Relaxed structures: In0.875Al0.125As0.375P0.625/In0.8125Ga0.1875As0.5P0.5 on InP(001)

Each layer is strained to the substrate's lattice, and an alloy is one quasirandom cell.

A superlattice of the two layers (Al4As23Ga4In40P25), relaxed in r2SCAN:
96
Lattice="8.3226 0 0 0 8.3226 0 0 0 35.527" pbc="T T T"
Al 4.203 4.18 0.724
In 8.29 4.216 0.691
Al 4.17 8.3 0.669
In 8.318 8.267 0.674
As 2.175 4.192 2.117
P 6.149 4.196 2.095
As 2.182 8.284 2.113
As 6.142 8.287 2.122
In 2.102 2.076 3.638
In 6.213 2.132 3.585
In 2.108 6.237 3.746
In 6.206 6.188 3.694
As 4.176 2.094 5.2
As 8.302 2.094 5.157
P 4.175 6.22 5.221
P 8.303 6.22 5.17
In 4.161 4.193 6.738
In 8.319 4.195 6.732
In 4.208 8.282 6.687
In 8.271 8.28 6.678
P 2.091 4.17 8.205
P 6.229 4.168 8.207
As 2.087 8.313 8.2
P 6.231 8.31 8.205
In 2.122 2.125 9.716
In 6.202 2.077 9.669
In 2.123 6.196 9.731
In 6.202 6.24 9.685
P 8.309 2.094 11.087
P 8.309 6.224 11.09
P 4.179 2.086 11.269
P 4.179 6.233 11.268
Al 4.213 4.166 12.544
In 0.005 8.318 12.507
Al 4.162 8.314 12.525
In 8.265 4.161 12.557
As 2.183 4.175 13.928
P 6.126 4.174 13.952
As 2.171 8.302 13.969
As 6.154 8.306 13.956
In 2.102 2.099 15.493
In 6.206 2.122 15.453
In 6.214 6.196 15.51
In 2.094 6.215 15.556
As 8.304 2.181 17.022
P 8.302 6.142 17.003
P 4.169 6.256 17.017
As 4.167 2.061 17.063
Ga 8.281 4.22 18.422
In 8.313 8.273 18.443
In 4.195 4.22 18.505
In 4.164 8.257 18.575
P 6.368 4.196 19.847
As 1.955 4.202 19.88
P 2.03 8.278 19.976
P 6.288 8.293 19.974
In 6.303 2.12 21.335
In 2.027 2.064 21.391
In 6.328 6.204 21.425
In 1.994 6.252 21.52
As 4.184 2.076 22.858
As 4.199 6.261 22.939
As 8.306 2.168 23.005
P 8.28 6.159 23.055
In 4.188 4.138 24.439
Ga 8.295 4.196 24.403
In 4.247 0.041 24.506
In 8.263 8.3 24.456
As 1.966 4.179 25.823
As 6.357 4.082 25.923
P 6.289 0.099 26.048
As 2.063 8.31 25.952
In 1.985 2.126 27.424
Ga 6.345 2.076 27.385
In 6.287 6.258 27.421
In 2.031 6.198 27.474
As 4.274 2.091 28.727
P 4.174 6.242 28.825
P 8.207 2.167 28.897
P 8.299 6.156 28.988
In 8.301 0.022 30.344
Ga 8.238 4.145 30.283
In 4.233 4.184 30.278
In 4.174 8.308 30.291
As 1.99 4.143 31.652
P 6.331 4.168 31.72
P 2.1 0.007 31.768
P 6.216 8.316 31.797
In 2.119 2.071 33.247
In 6.214 2.098 33.214
In 2.065 6.242 33.233
In 6.263 6.225 33.237
As 8.316 2.083 34.731
P 0.001 6.239 34.697
As 4.167 6.218 34.837
As 4.179 2.099 34.888
